Relaxed structures: I4/mcm Mo5Si3(100) on Pm-3m BaZrO3(100)

2 cells of Mo5Si3(100) on 5 of BaZrO3(100), with [001] along [012]; the film is strained by −2.6% and −4.1% in the plane and +2.5% along its normal. The learned potential PET-MAD placed the film on the substrate, for up to three pairs of terminations. DFT then relaxed up to 6 Å on each side of the interface, with the rest of the substrate held and the rest of the film rigid, and the same atoms of each slab alone.

The interface (25 Ba, 60 Mo, 75 O, 36 Si and 25 Zr atoms), relaxed in r2SCAN+rVV10:
221
Lattice="4.1947 8.3894 0 -8.3894 4.1947 0 0 0 48" pbc="T T F"
O -2.106 2.092 6.74
O -6.301 6.287 6.74
O -2.106 6.287 6.74
O 2.089 6.287 6.74
O -2.106 10.481 6.74
Ba -8.383 4.197 6.89
Ba -4.188 4.197 6.89
Ba 0.007 4.197 6.89
Ba -4.188 8.392 6.89
Ba 0.007 8.392 6.89
Zr -2.097 2.097 8.782
O -0.001 2.091 8.808
O -6.294 4.192 8.808
O -2.1 4.192 8.808
O 2.095 4.192 8.808
Zr -6.291 6.291 8.782
O -4.196 6.285 8.808
Zr -2.097 6.291 8.782
O -0.001 6.285 8.808
Zr 2.098 6.291 8.782
O -2.1 8.387 8.808
O 2.095 8.387 8.808
O -4.196 10.48 8.808
Zr -2.097 10.486 8.782
O -0.001 10.48 8.808
O -2.098 2.096 10.932
O -6.293 6.29 10.932
O -2.098 6.29 10.932
O 2.097 6.29 10.932
O -2.098 10.485 10.932
Ba 0 -0.001 10.955
Ba -4.195 4.194 10.955
Ba 0 4.194 10.955
Ba -4.194 8.389 10.955
Ba 0 8.389 10.955
O -4.195 2.097 13.022
Zr -2.097 2.097 13.022
O 0 2.097 13.022
O -6.292 4.195 13.022
O -2.097 4.195 13.022
O 2.097 4.195 13.022
Zr -6.292 6.292 13.022
O -4.195 6.292 13.022
Zr -2.097 6.292 13.022
O 0 6.292 13.022
Zr 2.097 6.292 13.022
O -2.097 8.389 13.022
O 2.097 8.389 13.022
O -4.195 10.487 13.022
Zr -2.097 10.487 13.022
Ba 0 0 15.119
O -2.097 2.097 15.119
Ba -4.195 4.195 15.119
Ba 0 4.195 15.119
O -6.292 6.292 15.119
O -2.097 6.292 15.119
O 2.097 6.292 15.119
Ba -4.195 8.389 15.119
Ba 0 8.389 15.119
O -2.097 10.487 15.119
O -4.195 2.097 17.217
Zr -2.097 2.097 17.217
O 0 2.097 17.217
O -6.292 4.195 17.217
O -2.097 4.195 17.217
O 2.097 4.195 17.217
Zr -6.292 6.292 17.217
O -4.195 6.292 17.217
Zr -2.097 6.292 17.217
O 0 6.292 17.217
Zr 2.097 6.292 17.217
O -2.097 8.389 17.217
O 2.097 8.389 17.217
O -4.195 10.487 17.217
Zr -2.097 10.487 17.217
Ba 0 0 19.314
O -2.097 2.097 19.314
Ba -4.195 4.195 19.314
Ba 0 4.195 19.314
O -6.292 6.292 19.314
O -2.097 6.292 19.314
O 2.097 6.292 19.314
Ba -4.195 8.389 19.314
Ba 0 8.389 19.314
O -2.097 10.487 19.314
O 0.008 2.092 21.345
O -2.082 8.366 21.329
O -4.178 2.096 21.416
Zr -2.084 2.106 21.397
O -6.288 4.192 21.448
O -2.088 4.196 21.386
O 2.084 4.213 21.398
Zr -6.297 6.311 21.423
O -4.195 6.306 21.416
Zr -2.09 6.301 21.412
O -0.008 6.28 21.393
Zr 2.079 6.294 21.416
O 2.082 8.398 21.408
O -4.21 10.467 21.419
Zr -2.093 10.466 21.403
Ba -4.144 4.219 23.362
Ba 4.162 8.376 23.357
O -2.104 10.223 23.427
O -1.929 2.158 23.538
Ba 0.051 4.248 23.535
O -6.334 6.457 23.515
Ba -4.207 8.407 23.519
Ba -0.056 8.364 23.526
O -2.056 6.304 23.563
O 1.96 6.321 23.551
O -6.279 4.153 24.836
O -4.16 2.256 25.23
O -4.215 10.576 25.235
O 1.954 4.082 25.548
O -2.027 8.453 25.539
Zr -2.086 10.65 25.452
O -0.062 1.459 25.612
Zr -2.191 2.105 25.598
O -4.153 5.779 25.564
Zr -6.321 6.042 25.585
O 0.007 6.297 25.702
Zr 2.182 6.299 25.672
Zr -2.084 6.359 25.715
O -1.962 4.186 25.984
O 1.924 8.389 26.006
Mo -0.318 0.319 27.345
Mo -3.765 4.457 27.326
Mo 1.775 4.117 27.567
Mo -1.809 8.633 27.588
Mo 0.014 6.362 27.884
Si -6.244 4.279 28.047
Mo -1.113 4.288 28.124
Si -4.216 8.515 28.104
Mo 1.099 8.474 28.079
Si -3.259 10.663 28.091
Si -5.211 6.392 28.186
Mo -2.162 2.209 28.483
Mo 2.778 6.298 28.949
Mo -2.817 6.489 28.91
Mo 0.676 2.1 28.993
Mo -0.725 10.683 28.95
Si 0.795 4.692 29.835
Si -0.815 8.098 29.821
Si -3.023 4.035 29.881
Si 2.943 8.767 29.879
Mo -3.292 11.952 30.342
Mo -5.189 5.049 30.368
Mo -5.406 7.81 30.38
Mo -3.001 9.206 30.355
Mo -1.202 5.69 30.915
Mo 1.163 7.105 30.924
Mo -0.958 2.95 30.963
Mo 0.888 9.842 30.96
Si -3.355 6.742 31.449
Si -7.209 6.053 31.493
Si -5.07 10.247 31.454
Si -1.243 10.953 31.465
Mo 1.35 4.411 32.328
Mo -1.399 8.39 32.32
Mo -3.491 4.205 32.358
Mo 3.442 8.592 32.352
Si -2.12 2.208 33.138
Mo -6.315 4.302 33.132
Si -1.071 4.306 33.134
Mo -5.266 6.399 33.142
Si -0.023 6.403 33.138
Mo -4.217 8.497 33.132
Si 1.026 8.5 33.134
Mo -3.169 10.594 33.142
Mo 0.289 2.316 33.913
Mo -2.433 6.293 33.913
Mo 2.386 6.511 33.913
Mo -0.335 10.488 33.913
Si -4.372 4.623 34.785
Si -6.16 8.177 34.784
Si -2.275 8.817 34.785
Si -4.063 12.372 34.784
Mo 0.082 5.035 35.349
Mo 2.18 9.23 35.349
Mo -2.223 3.572 35.354
Mo -0.126 7.767 35.354
Mo -6.422 5.67 35.858
Mo -4.113 7.134 35.861
Mo -4.325 9.865 35.858
Mo -2.015 11.329 35.861
Si -0.176 2.545 36.401
Si -1.968 6.063 36.401
Si 1.921 6.739 36.401
Si 0.129 10.258 36.401
Mo 1.756 4.206 37.293
Mo -3.897 4.408 37.295
Mo 3.853 8.4 37.293
Mo -1.8 8.603 37.295
Si -6.314 4.31 38.04
Si -5.266 6.406 38.041
Si -4.217 8.504 38.04
Si -3.169 10.601 38.041
Mo -2.122 2.206 38.055
Mo -1.072 4.304 38.056
Mo -0.025 6.401 38.055
Mo 1.025 8.498 38.056
Mo 0.714 2.104 38.809
Mo 2.812 6.299 38.809
Mo -2.857 6.512 38.809
Mo -0.759 10.707 38.809
Si -2.999 3.953 39.77
Si 0.858 4.651 39.762
Si -0.902 8.148 39.77
Si 2.955 8.845 39.762
Mo -5.152 5.045 40.188
Mo -5.371 7.774 40.192
Mo -3.055 9.239 40.188
Mo -3.274 11.969 40.192
Mo -0.906 2.903 40.626
Mo -1.24 5.689 40.628
Mo 1.191 7.098 40.626
Mo 0.857 9.883 40.628
Si -7.148 6.042 41.335
Si -3.369 6.777 41.333
Si -5.051 10.236 41.335
Si -1.272 10.971 41.333

The strained slab of I4/mcm Mo5Si3(100) alone (60 Mo and 36 Si atoms), relaxed in r2SCAN+rVV10:
96
Lattice="4.1947 8.3894 0 -8.3894 4.1947 0 0 0 26.88" pbc="T T F"
Mo 1.708 4.245 6.604
Mo -3.822 4.387 6.603
Mo 3.805 8.44 6.604
Mo -1.725 8.582 6.603
Si -6.301 4.317 6.848
Si -5.252 6.413 6.846
Si -4.204 8.511 6.848
Si -3.154 10.608 6.847
Mo -2.105 2.22 7.218
Mo -1.057 4.317 7.217
Mo -0.008 6.414 7.218
Mo 1.041 8.512 7.217
Mo 0.699 2.128 7.838
Mo 2.797 6.323 7.838
Mo -2.813 6.505 7.836
Mo -0.715 10.7 7.836
Si -2.97 3.963 8.864
Si 0.857 4.671 8.865
Si -0.873 8.158 8.864
Si 2.954 8.866 8.864
Mo -5.176 5.065 9.205
Mo -5.327 7.761 9.205
Mo -3.079 9.26 9.205
Mo -3.23 11.956 9.206
Mo -0.905 2.931 9.866
Mo -1.208 5.703 9.865
Mo 1.192 7.125 9.866
Mo 0.89 9.898 9.865
Si -7.17 6.064 10.381
Si -3.333 6.763 10.38
Si -5.072 10.259 10.381
Si -1.236 10.958 10.38
Mo -3.487 4.22 11.261
Mo 1.373 4.413 11.261
Mo -1.39 8.415 11.261
Mo 3.471 8.608 11.261
Mo -6.3 4.315 12.045
Si -1.057 4.318 12.047
Mo -4.203 8.509 12.045
Si 1.041 8.513 12.047
Si -2.106 2.221 12.051
Mo -5.252 6.412 12.056
Si -0.008 6.415 12.051
Mo -3.154 10.606 12.056
Mo 0.304 2.329 12.826
Mo -2.418 6.306 12.826
Mo 2.401 6.523 12.826
Mo -0.321 10.5 12.826
Si -4.357 4.635 13.698
Si -6.146 8.19 13.697
Si -2.26 8.83 13.698
Si -4.048 12.385 13.697
Mo -2.209 3.585 14.267
Mo 0.097 5.048 14.262
Mo -0.111 7.78 14.267
Mo 2.194 9.242 14.262
Mo -6.407 5.683 14.771
Mo -4.098 7.147 14.774
Mo -4.31 9.878 14.771
Mo -2.001 11.341 14.774
Si -0.161 2.558 15.314
Si -1.954 6.076 15.315
Si 1.936 6.752 15.314
Si 0.144 10.271 15.315
Mo 1.771 4.218 16.207
Mo -3.883 4.421 16.209
Mo 3.868 8.413 16.207
Mo -1.785 8.616 16.209
Mo -2.107 2.219 16.968
Si -6.299 4.322 16.953
Mo -1.058 4.316 16.969
Si -5.252 6.418 16.954
Mo -0.01 6.413 16.968
Si -4.202 8.517 16.953
Mo 1.04 8.511 16.969
Si -3.155 10.613 16.954
Mo 0.729 2.117 17.722
Mo 2.826 6.311 17.722
Mo -2.842 6.525 17.722
Mo -0.745 10.72 17.722
Si -2.985 3.966 18.684
Si 0.872 4.663 18.675
Si -0.887 8.161 18.684
Si 2.97 8.858 18.675
Mo -5.138 5.058 19.101
Mo -5.356 7.787 19.105
Mo -3.04 9.252 19.101
Mo -3.259 11.982 19.105
Mo -0.892 2.916 19.539
Mo -1.225 5.701 19.541
Mo 1.206 7.111 19.539
Mo 0.872 9.896 19.541
Si -7.134 6.054 20.248
Si -3.354 6.789 20.247
Si -5.036 10.249 20.248
Si -1.257 10.984 20.247

The interface (25 Ba, 60 Mo, 75 O, 36 Si and 25 Zr atoms), relaxed in r2SCAN+rVV10:
221
Lattice="4.1947 8.3894 0 -8.3894 4.1947 0 0 0 48" pbc="T T F"
Zr -2.099 2.093 6.691
O 0.002 2.095 6.663
O -6.289 4.192 6.664
O -2.094 4.192 6.664
Zr -6.294 6.288 6.691
O -4.192 6.289 6.663
Zr -2.099 6.288 6.691
O 0.002 6.289 6.663
Zr 2.096 6.288 6.691
O -6.289 8.387 6.664
O -2.094 8.387 6.664
O 2.101 8.387 6.664
O -4.192 10.484 6.663
Zr -2.099 10.483 6.691
O 0.002 10.484 6.663
Ba -4.197 4.192 8.598
Ba -0.002 4.192 8.598
Ba -4.197 8.387 8.598
Ba -0.002 8.387 8.598
Ba 4.193 8.387 8.598
O -2.095 2.096 8.673
O -6.29 6.29 8.673
O -2.095 6.29 8.673
O 2.1 6.291 8.673
O -2.095 10.485 8.673
Zr -2.1 2.096 10.793
O 0.001 2.095 10.784
O -6.289 4.194 10.785
O -2.094 4.194 10.785
Zr -6.294 6.291 10.793
O -4.193 6.289 10.784
Zr -2.1 6.291 10.793
O 0.001 6.289 10.784
Zr 2.095 6.291 10.793
O -6.289 8.388 10.785
O -2.094 8.388 10.785
O 2.1 8.388 10.785
O -4.193 10.484 10.784
Zr -2.1 10.486 10.793
O 0.001 10.484 10.784
Ba 0 0 12.868
O -2.097 2.097 12.868
Ba -4.195 4.195 12.868
Ba 0 4.195 12.868
O -6.292 6.292 12.868
O -2.097 6.292 12.868
O 2.097 6.292 12.868
Ba -4.195 8.389 12.868
Ba 0 8.389 12.868
O -2.097 10.487 12.868
O -4.195 2.097 14.966
Zr -2.097 2.097 14.966
O 0 2.097 14.966
O -6.292 4.195 14.966
O -2.097 4.195 14.966
O 2.097 4.195 14.966
Zr -6.292 6.292 14.966
O -4.195 6.292 14.966
Zr -2.097 6.292 14.966
O 0 6.292 14.966
Zr 2.097 6.292 14.966
O -2.097 8.389 14.966
O 2.097 8.389 14.966
O -4.195 10.487 14.966
Zr -2.097 10.487 14.966
Ba 0 0 17.063
O -2.097 2.097 17.063
Ba -4.195 4.195 17.063
Ba 0 4.195 17.063
O -6.292 6.292 17.063
O -2.097 6.292 17.063
O 2.097 6.292 17.063
Ba -4.195 8.389 17.063
Ba 0 8.389 17.063
O -2.097 10.487 17.063
O -4.195 2.097 19.16
Zr -2.097 2.097 19.16
O 0 2.097 19.16
O -6.292 4.195 19.16
O -2.097 4.195 19.16
O 2.097 4.195 19.16
Zr -6.292 6.292 19.16
O -4.195 6.292 19.16
Zr -2.097 6.292 19.16
O 0 6.292 19.16
Zr 2.097 6.292 19.16
O -2.097 8.389 19.16
O 2.097 8.389 19.16
O -4.195 10.487 19.16
Zr -2.097 10.487 19.16
Ba 0.006 0.027 21.232
Ba -4.17 4.197 21.24
Ba -0.025 4.192 21.24
O -6.292 6.292 21.238
Ba -4.201 8.362 21.232
Ba 0 8.389 21.233
O -2.095 2.117 21.259
O -2.1 6.272 21.259
O 2.073 6.29 21.267
O -2.072 10.489 21.267
O 0.041 2.092 23.16
O -4.235 6.298 23.16
Zr 2.064 6.3 23.328
O -2.097 8.392 23.299
O 2.098 8.386 23.299
Zr -2.063 10.479 23.328
O -4.149 2.091 23.367
Zr -2.015 2.097 23.393
O -6.274 4.176 23.364
O -2.097 4.195 23.403
O 2.08 4.213 23.363
Zr -6.292 6.292 23.35
Zr -2.179 6.292 23.393
O -0.045 6.299 23.367
O -4.194 10.487 23.368
Ba 0 8.389 25.173
Ba -4.202 4.143 25.344
Ba 0.008 4.247 25.344
Ba -4.239 8.491 25.282
Ba -4.15 12.482 25.282
O -1.595 2.021 25.45
O -2.598 6.369 25.45
O -6.292 6.292 25.473
O 1.915 6.409 25.5
O -1.914 10.37 25.5
Mo -6.292 6.293 27.511
Mo 1.654 6.398 27.496
Mo -1.652 10.381 27.496
Mo -0.956 2.094 27.565
Mo -3.237 6.296 27.565
Si -3.367 2.17 28.091
Si -0.826 6.22 28.09
Si -2.096 4.195 28.168
Si 0.001 8.389 28.221
Mo -7.247 4.245 28.405
Mo -5.334 8.339 28.404
Mo -4.193 10.486 28.452
Mo -4.579 4.173 29.003
Mo 0.387 4.217 29.003
Mo -2.47 8.238 28.97
Mo 2.474 8.541 28.969
Si 0.259 1.827 29.876
Si -4.45 6.563 29.876
Si 2.246 5.951 30.015
Si -2.243 10.828 30.015
Mo -1.968 2.813 30.409
Mo -2.225 5.575 30.409
Mo 0.093 7.008 30.41
Mo -0.09 9.77 30.41
Mo -6.171 4.939 31.032
Mo -6.41 7.646 31.031
Mo -4.075 9.11 31.038
Mo -4.311 11.864 31.038
Si -4.013 3.846 31.528
Si -0.179 4.543 31.527
Si -1.921 8.053 31.54
Si 1.924 8.725 31.539
Mo -0.329 2 32.386
Mo 1.78 6.191 32.439
Mo -3.863 6.389 32.386
Mo -1.777 10.588 32.44
Mo -3.145 2.096 33.21
Si -7.339 4.196 33.216
Mo -2.096 4.193 33.221
Si -6.291 6.294 33.213
Mo -1.047 6.29 33.21
Si -5.242 8.391 33.216
Mo 0.001 8.387 33.221
Si -4.193 10.489 33.213
Mo 0.738 4.086 33.991
Mo -4.93 4.304 33.991
Mo 2.835 8.281 33.991
Mo -2.833 8.499 33.991
Si -1.202 2.416 34.863
Si -2.99 5.971 34.862
Si 0.896 6.611 34.863
Si -0.893 10.166 34.862
Mo -7.443 5.561 35.432
Mo -5.137 7.023 35.427
Mo -5.345 9.755 35.432
Mo -3.039 11.218 35.427
Mo -3.252 3.464 35.937
Mo -0.942 4.928 35.939
Mo -1.154 7.659 35.937
Mo 1.155 9.122 35.939
Si 1.202 3.857 36.48
Si -5.395 4.533 36.479
Si 3.3 8.052 36.48
Si -3.298 8.728 36.479
Mo -0.727 2.202 37.374
Mo -3.463 6.194 37.372
Mo 1.37 6.397 37.374
Mo -1.366 10.389 37.372
Si -3.144 2.103 38.118
Mo -7.341 4.194 38.134
Si -2.096 4.199 38.119
Mo -6.292 6.292 38.134
Si -1.046 6.298 38.118
Mo -5.244 8.389 38.134
Si 0.001 8.394 38.119
Mo -4.194 10.487 38.134
Mo -4.505 4.092 38.888
Mo 0.314 4.306 38.887
Mo -2.407 8.287 38.888
Mo 2.411 8.501 38.887
Si 0.171 1.747 39.849
Si 2.268 5.942 39.849
Si -4.361 6.639 39.841
Si -2.264 10.834 39.841
Mo -1.982 2.838 40.266
Mo -2.201 5.568 40.27
Mo 0.115 7.033 40.266
Mo -0.103 9.762 40.27
Mo -6.126 4.892 40.705
Mo -6.459 7.677 40.706
Mo -4.028 9.086 40.705
Mo -4.362 11.872 40.706
Si -3.978 3.835 41.413
Si -0.199 4.57 41.412
Si -1.88 8.03 41.413
Si 1.899 8.765 41.412

The interface (25 Ba, 60 Mo, 75 O, 36 Si and 25 Zr atoms), relaxed in r2SCAN+rVV10:
221
Lattice="4.1947 8.3894 0 -8.3894 4.1947 0 0 0 50.4" pbc="T T F"
O -2.106 2.092 7.434
O -6.301 6.287 7.434
O -2.106 6.287 7.434
O 2.089 6.287 7.434
O -2.106 10.481 7.434
Ba -8.383 4.197 7.584
Ba -4.188 4.197 7.584
Ba 0.007 4.197 7.584
Ba -4.188 8.392 7.584
Ba 0.007 8.392 7.584
Zr -2.097 2.097 9.475
O -0.001 2.091 9.501
O -6.294 4.192 9.501
O -2.1 4.192 9.501
O 2.095 4.192 9.501
Zr -6.291 6.291 9.475
O -4.196 6.285 9.501
Zr -2.097 6.291 9.475
O -0.001 6.285 9.501
Zr 2.098 6.291 9.475
O -2.1 8.387 9.501
O 2.095 8.387 9.501
O -4.196 10.48 9.501
Zr -2.097 10.486 9.475
O -0.001 10.48 9.501
Ba 0 -0.001 11.649
O -2.098 2.096 11.626
Ba -4.195 4.194 11.649
Ba 0 4.194 11.649
O -6.293 6.29 11.626
O -2.098 6.29 11.626
O 2.097 6.29 11.626
Ba -4.194 8.389 11.649
Ba 0 8.389 11.649
O -2.098 10.485 11.626
O -4.195 2.097 13.716
Zr -2.097 2.097 13.716
O 0 2.097 13.716
O -6.292 4.195 13.716
O -2.097 4.195 13.716
O 2.097 4.195 13.716
Zr -6.292 6.292 13.716
O -4.195 6.292 13.716
Zr -2.097 6.292 13.716
O 0 6.292 13.716
Zr 2.097 6.292 13.716
O -2.097 8.389 13.716
O 2.097 8.389 13.716
O -4.195 10.487 13.716
Zr -2.097 10.487 13.716
Ba 0 0 15.813
O -2.097 2.097 15.813
Ba -4.195 4.195 15.813
Ba 0 4.195 15.813
O -6.292 6.292 15.813
O -2.097 6.292 15.813
O 2.097 6.292 15.813
Ba -4.195 8.389 15.813
Ba 0 8.389 15.813
O -2.097 10.487 15.813
O -4.195 2.097 17.91
Zr -2.097 2.097 17.91
O 0 2.097 17.91
O -6.292 4.195 17.91
O -2.097 4.195 17.91
O 2.097 4.195 17.91
Zr -6.292 6.292 17.91
O -4.195 6.292 17.91
Zr -2.097 6.292 17.91
O 0 6.292 17.91
Zr 2.097 6.292 17.91
O -2.097 8.389 17.91
O 2.097 8.389 17.91
O -4.195 10.487 17.91
Zr -2.097 10.487 17.91
Ba 0 0 20.007
O -2.097 2.097 20.007
Ba -4.195 4.195 20.007
Ba 0 4.195 20.007
O -6.292 6.292 20.007
O -2.097 6.292 20.007
O 2.097 6.292 20.007
Ba -4.195 8.389 20.007
Ba 0 8.389 20.007
O -2.097 10.487 20.007
O -4.197 2.1 22.084
Zr -2.098 2.097 22.104
O 0.002 2.094 22.085
O -6.292 4.194 22.092
O -2.091 4.209 22.133
O 2.086 4.197 22.069
Zr -6.299 6.291 22.077
O -4.184 6.298 22.051
Zr -2.111 6.314 22.111
Zr 2.109 6.269 22.111
O -2.087 8.387 22.07
O 2.09 8.375 22.133
O -4.206 10.48 22.053
Zr -2.091 10.487 22.077
O -0.001 6.292 22.16
O -6.16 6.338 24.149
O -2.099 2.098 24.172
Ba -4.134 4.252 24.177
Ba -0.032 4.265 24.215
Ba 0.031 8.319 24.215
Ba 4.132 8.33 24.177
Ba -4.196 8.39 24.25
O -2.227 10.441 24.15
O 2.183 6.215 24.289
O -2.186 6.368 24.29
O -4.141 2.12 25.922
O -0.054 2.073 25.917
O -2.013 4.172 26.098
Zr -6.474 6.305 26.142
O 2.012 8.411 26.095
Zr -1.916 10.473 26.145
Zr -2.098 2.097 26.2
O -0.002 6.293 26.224
O -4.266 5.922 26.348
O -6.085 8.36 26.328
O -2.311 8.419 26.329
O -4.128 10.852 26.348
O -6.296 4.194 26.364
Zr -2.087 6.188 26.387
Zr 2.083 6.395 26.387
Mo -5.043 4.926 28.143
Mo -3.357 11.853 28.142
Mo -5.462 7.846 28.322
Mo -2.94 8.934 28.321
Si -7.247 6.002 29.068
Si -3.228 6.55 29.149
Si -5.174 10.23 29.149
Si -1.154 10.777 29.07
Mo -3.546 4.116 30.008
Mo 3.534 8.47 30.006
Mo 1.406 4.285 30.114
Mo -1.419 8.3 30.114
Si -2.104 2.098 30.515
Si -1.07 4.199 30.567
Si -0.007 6.292 30.573
Si 1.057 8.386 30.567
Mo -6.299 4.195 30.78
Mo -5.247 6.287 30.779
Mo -4.201 8.39 30.84
Mo -3.156 10.493 30.779
Mo 0.288 2.206 31.514
Mo -0.301 10.378 31.515
Mo -2.403 6.163 31.553
Mo 2.389 6.422 31.552
Si -4.364 4.525 32.44
Si -4.039 12.255 32.44
Si -6.142 8.04 32.459
Si -2.261 8.739 32.459
Mo -2.198 3.45 32.91
Mo 0.082 4.937 32.942
Mo -0.096 7.647 32.942
Mo 2.184 9.134 32.91
Mo -6.441 5.585 33.476
Mo -4.057 7.001 33.503
Mo -4.346 9.779 33.502
Mo -1.962 11.195 33.476
Si -0.184 2.445 34.044
Si 0.17 10.139 34.045
Si -1.929 5.943 34.058
Si 1.915 6.641 34.057
Mo 1.778 4.087 34.927
Mo -3.889 4.304 34.925
Mo 3.876 8.282 34.927
Mo -1.792 8.499 34.925
Mo -2.104 2.095 35.709
Si -6.299 4.196 35.701
Mo -1.055 4.193 35.698
Si -5.25 6.293 35.704
Mo -0.007 6.29 35.709
Si -4.201 8.391 35.701
Mo 1.042 8.387 35.698
Si -3.153 10.488 35.704
Mo 0.73 1.989 36.479
Mo 2.827 6.184 36.479
Mo -2.841 6.401 36.479
Mo -0.744 10.596 36.479
Si -2.998 3.873 37.35
Si 0.888 4.513 37.351
Si -0.901 8.068 37.35
Si 2.985 8.708 37.351
Mo -5.129 4.923 37.894
Mo -5.368 7.664 37.897
Mo -3.032 9.117 37.894
Mo -3.27 11.859 37.897
Mo -0.988 2.848 38.468
Mo -1.123 5.543 38.465
Mo 1.109 7.042 38.468
Mo 0.975 9.737 38.465
Si -7.203 5.957 38.931
Si -3.298 6.627 38.93
Si -5.106 10.152 38.931
Si -1.2 10.822 38.93
Mo -3.456 4.089 39.862
Mo 1.346 4.307 39.86
Mo -1.358 8.284 39.862
Mo 3.443 8.502 39.86
Mo -6.298 4.196 40.596
Mo -5.251 6.294 40.596
Mo -4.201 8.391 40.596
Mo -3.154 10.489 40.596
Si -2.101 2.098 40.826
Si -1.053 4.198 40.824
Si -0.004 6.293 40.826
Si 1.044 8.393 40.824
Mo 0.352 2.181 41.316
Mo -2.458 6.211 41.311
Mo 2.449 6.376 41.316
Mo -0.36 10.406 41.311
Si -4.214 4.464 42.342
Si -6.293 8.127 42.348
Si -2.117 8.659 42.342
Si -4.196 12.322 42.348
Mo -6.365 5.544 43.014
Mo -4.135 7.048 43.011
Mo -4.267 9.739 43.014
Mo -2.037 11.242 43.011

The strained slab of I4/mcm Mo5Si3(100) alone (60 Mo and 36 Si atoms), relaxed in r2SCAN+rVV10:
96
Lattice="4.1947 8.3894 0 -8.3894 4.1947 0 0 0 28" pbc="T T F"
Mo -5.132 4.916 6.682
Mo -5.378 7.661 6.678
Mo -3.034 9.111 6.682
Mo -3.28 11.856 6.678
Si -7.391 6.046 7.28
Si -3.12 6.532 7.281
Si -5.294 10.241 7.28
Si -1.022 10.726 7.281
Mo -3.523 4.112 8.383
Mo 1.406 4.269 8.382
Mo -1.426 8.307 8.383
Mo 3.503 8.464 8.383
Si -2.108 2.093 8.849
Si -1.059 4.191 8.847
Si -0.01 6.288 8.849
Si 1.038 8.385 8.847
Mo -6.303 4.191 9.067
Mo -5.255 6.288 9.068
Mo -4.206 8.386 9.067
Mo -3.157 10.483 9.068
Mo 0.288 2.207 9.818
Mo -2.406 6.175 9.818
Mo 2.385 6.401 9.818
Mo -0.309 10.37 9.818
Si -4.376 4.537 10.749
Si -2.278 8.732 10.749
Si -6.134 8.039 10.751
Si -4.036 12.234 10.751
Mo -2.211 3.456 11.213
Mo 0.09 4.926 11.213
Mo -0.113 7.651 11.213
Mo 2.188 9.12 11.213
Mo -6.439 5.57 11.786
Mo -4.07 7.007 11.786
Mo -4.341 9.765 11.786
Mo -1.973 11.202 11.786
Si -0.186 2.439 12.344
Si -1.934 5.941 12.345
Si 1.912 6.634 12.344
Si 0.163 10.136 12.345
Mo 1.774 4.083 13.223
Mo -3.894 4.3 13.221
Mo 3.871 8.277 13.223
Mo -1.796 8.494 13.221
Mo -2.108 2.091 14.005
Si -6.303 4.192 13.997
Mo -1.06 4.188 13.994
Si -5.255 6.289 14
Mo -0.011 6.285 14.005
Si -4.206 8.387 13.997
Mo 1.038 8.383 13.994
Si -3.157 10.484 14
Mo 0.725 1.984 14.775
Mo 2.822 6.179 14.775
Mo -2.845 6.397 14.775
Mo -0.748 10.592 14.775
Si -3.003 3.869 15.646
Si 0.883 4.509 15.647
Si -0.905 8.064 15.646
Si 2.981 8.704 15.647
Mo -5.133 4.918 16.19
Mo -5.372 7.66 16.192
Mo -3.036 9.113 16.19
Mo -3.275 11.855 16.192
Mo -0.992 2.843 16.764
Mo -1.127 5.538 16.76
Mo 1.105 7.038 16.764
Mo 0.97 9.733 16.76
Si -7.207 5.953 17.227
Si -3.302 6.623 17.226
Si -5.11 10.148 17.227
Si -1.205 10.818 17.226
Mo -3.46 4.085 18.158
Mo 1.341 4.303 18.156
Mo -1.363 8.279 18.158
Mo 3.438 8.497 18.156
Mo -6.302 4.192 18.892
Mo -5.256 6.29 18.892
Mo -4.205 8.386 18.892
Mo -3.158 10.484 18.892
Si -2.106 2.094 19.122
Si -1.057 4.194 19.12
Si -0.009 6.288 19.122
Si 1.04 8.388 19.12
Mo 0.347 2.177 19.611
Mo -2.462 6.207 19.607
Mo 2.445 6.372 19.611
Mo -0.365 10.401 19.607
Si -4.218 4.46 20.638
Si -6.298 8.123 20.644
Si -2.121 8.655 20.638
Si -4.2 12.317 20.644
Mo -6.369 5.54 21.31
Mo -4.139 7.043 21.307
Mo -4.272 9.734 21.31
Mo -2.042 11.238 21.307
